Relaxed structures: Pm-3m PrMg(110) on Fm-3m Cu(111)

4 cells of PrMg(110) on 15 of Cu(111), with [001] along [10-1]; the film is strained by −1.2% and −3.2% in the plane and +1.9% along its normal. The learned potential PET-MAD placed the film on the substrate, for up to three pairs of terminations. DFT then relaxed up to 6 Å on each side of the interface, with the rest of the substrate held and the rest of the film rigid, and the same atoms of each slab alone.

The interface (90 Cu, 20 Mg and 20 Pr atoms), relaxed in r2SCAN+rVV10:
130
Lattice="-7.5718 0 0 3.7859 -10.929 0 0 0 38.4" pbc="T T F"
Cu -2.523 -10.205 7.209
Cu 0.001 -10.205 7.209
Cu 2.524 -10.205 7.209
Cu -3.785 -8.019 7.209
Cu -1.261 -8.019 7.209
Cu 1.262 -8.019 7.209
Cu -5.047 -5.834 7.209
Cu -2.523 -5.834 7.209
Cu 0.001 -5.834 7.209
Cu -3.785 -3.648 7.209
Cu -1.261 -3.648 7.209
Cu 1.262 -3.648 7.209
Cu -5.047 -1.462 7.209
Cu -2.523 -1.462 7.209
Cu 0.001 -1.462 7.209
Cu -3.786 -9.477 9.237
Cu -1.262 -9.477 9.237
Cu 1.262 -9.477 9.237
Cu -2.524 -7.291 9.237
Cu 0 -7.291 9.237
Cu 2.524 -7.291 9.237
Cu -3.786 -5.106 9.237
Cu -1.262 -5.106 9.237
Cu 1.262 -5.106 9.237
Cu -5.048 -2.92 9.237
Cu -2.524 -2.92 9.237
Cu 0 -2.92 9.237
Cu -6.31 -0.734 9.237
Cu -3.786 -0.734 9.237
Cu -1.262 -0.734 9.237
Cu -3.781 -10.927 11.269
Cu -1.257 -10.927 11.269
Cu 1.267 -10.927 11.269
Cu -2.519 -8.741 11.269
Cu 0.005 -8.741 11.269
Cu 2.529 -8.741 11.269
Cu -3.781 -6.555 11.269
Cu -1.257 -6.555 11.269
Cu 1.267 -6.555 11.269
Cu -5.043 -4.369 11.269
Cu -2.519 -4.369 11.269
Cu 0.005 -4.369 11.269
Cu -6.305 -2.184 11.269
Cu -3.781 -2.184 11.269
Cu -1.257 -2.184 11.269
Cu -2.52 -10.197 13.337
Cu 0.001 -10.207 13.34
Cu 2.521 -10.194 13.337
Cu -3.783 -8.028 13.332
Cu -1.26 -8.022 13.325
Cu 1.27 -8.023 13.326
Cu -5.03 -5.844 13.315
Cu -2.537 -5.841 13.311
Cu 0.006 -5.831 13.28
Cu -3.786 -3.655 13.343
Cu -6.295 -3.64 13.307
Cu -1.271 -3.635 13.306
Cu -5.037 -1.46 13.341
Cu -2.534 -1.456 13.335
Cu 0.005 -1.441 13.295
Cu 0.014 -7.279 15.329
Cu -1.274 -5.122 15.28
Cu 1.304 -5.128 15.294
Cu 0.013 -2.884 15.291
Cu -3.778 -9.484 15.427
Cu -1.252 -9.484 15.396
Cu 1.272 -9.485 15.404
Cu -5.02 -7.315 15.402
Cu -2.526 -7.308 15.39
Cu -3.774 -5.138 15.43
Cu -5.02 -2.93 15.412
Cu -2.534 -2.925 15.399
Cu -6.288 -0.737 15.37
Cu -3.776 -0.743 15.441
Cu -1.261 -0.74 15.359
Cu 0.019 -4.379 17.164
Cu 0.006 -8.67 17.384
Cu -1.223 -6.516 17.381
Cu 1.261 -6.525 17.406
Cu -2.452 -4.392 17.449
Cu -6.311 -2.234 17.428
Cu -1.222 -2.245 17.402
Cu 0.012 -0.091 17.416
Cu -1.268 -10.927 17.506
Cu 2.516 -8.76 17.527
Cu -2.485 -8.746 17.501
Cu -5.074 -4.39 17.482
Cu -2.484 -0.01 17.498
Cu -3.761 -6.577 17.593
Cu -3.762 -2.197 17.591
Mg -1.926 -7.093 19.758
Mg 2.103 -7.081 19.763
Mg -5.478 -1.569 19.77
Mg -1.919 -1.563 19.757
Pr 0.09 -4.333 19.875
Pr -3.701 -9.852 20.011
Pr 0.098 -9.73 19.998
Pr -3.692 -4.324 20.041
Pr -3.697 -7.027 22.734
Pr 0.087 -7.009 22.701
Pr 0.087 -1.566 22.707
Pr -3.693 -1.541 22.74
Mg -1.804 -9.75 22.816
Mg 1.983 -9.747 22.821
Mg -5.613 -4.284 22.795
Mg -1.778 -4.286 22.801
Pr -3.696 -9.758 25.557
Pr 0.09 -9.758 25.557
Mg -1.803 -7.026 25.557
Mg 1.983 -7.026 25.557
Pr -3.696 -4.294 25.557
Pr 0.09 -4.294 25.557
Mg -5.589 -1.562 25.557
Mg -1.803 -1.562 25.557
Mg -1.799 -9.754 28.425
Mg 1.987 -9.754 28.425
Pr -3.697 -7.023 28.406
Pr 0.089 -7.023 28.406
Mg -5.585 -4.29 28.425
Mg -1.799 -4.29 28.425
Pr -3.697 -1.558 28.406
Pr 0.089 -1.558 28.406
Pr -3.697 -9.764 31.199
Pr 0.089 -9.764 31.199
Mg -1.805 -7.032 31.172
Mg 1.981 -7.032 31.172
Pr -3.697 -4.3 31.199
Pr 0.089 -4.3 31.199
Mg -5.59 -1.567 31.172
Mg -1.805 -1.567 31.172

The strained slab of Pm-3m PrMg(110) alone (20 Mg and 20 Pr atoms), relaxed in r2SCAN+rVV10:
40
Lattice="-7.5718 0 0 3.7859 -10.929 0 0 0 25.6" pbc="T T F"
Pr -3.683 -9.762 7.195
Pr 0.097 -9.76 7.196
Pr -3.687 -4.297 7.194
Pr 0.102 -4.297 7.195
Mg -1.793 -7.029 7.259
Mg 1.993 -7.033 7.263
Mg -5.578 -1.567 7.26
Mg -1.794 -1.566 7.266
Mg -1.794 -9.726 9.943
Mg 1.992 -9.726 9.94
Mg -5.579 -4.263 9.941
Mg -1.794 -4.26 9.94
Pr -3.686 -6.997 10.05
Pr 0.098 -6.996 10.049
Pr -3.689 -1.531 10.05
Pr 0.1 -1.532 10.049
Pr -3.686 -9.738 12.816
Pr 0.1 -9.738 12.816
Mg -1.793 -7.006 12.816
Mg 1.993 -7.006 12.816
Pr -3.686 -4.274 12.816
Pr 0.1 -4.274 12.816
Mg -5.579 -1.542 12.816
Mg -1.793 -1.542 12.816
Mg -1.789 -9.734 15.684
Mg 1.997 -9.734 15.684
Pr -3.687 -7.003 15.665
Pr 0.099 -7.003 15.665
Mg -5.575 -4.27 15.684
Mg -1.789 -4.27 15.684
Pr -3.687 -1.539 15.665
Pr 0.099 -1.539 15.665
Mg -1.794 -7.012 18.431
Mg 1.992 -7.012 18.431
Mg -5.58 -1.547 18.431
Mg -1.794 -1.547 18.431
Pr -3.687 -9.744 18.457
Pr 0.099 -9.744 18.457
Pr -3.687 -4.28 18.457
Pr 0.099 -4.28 18.457
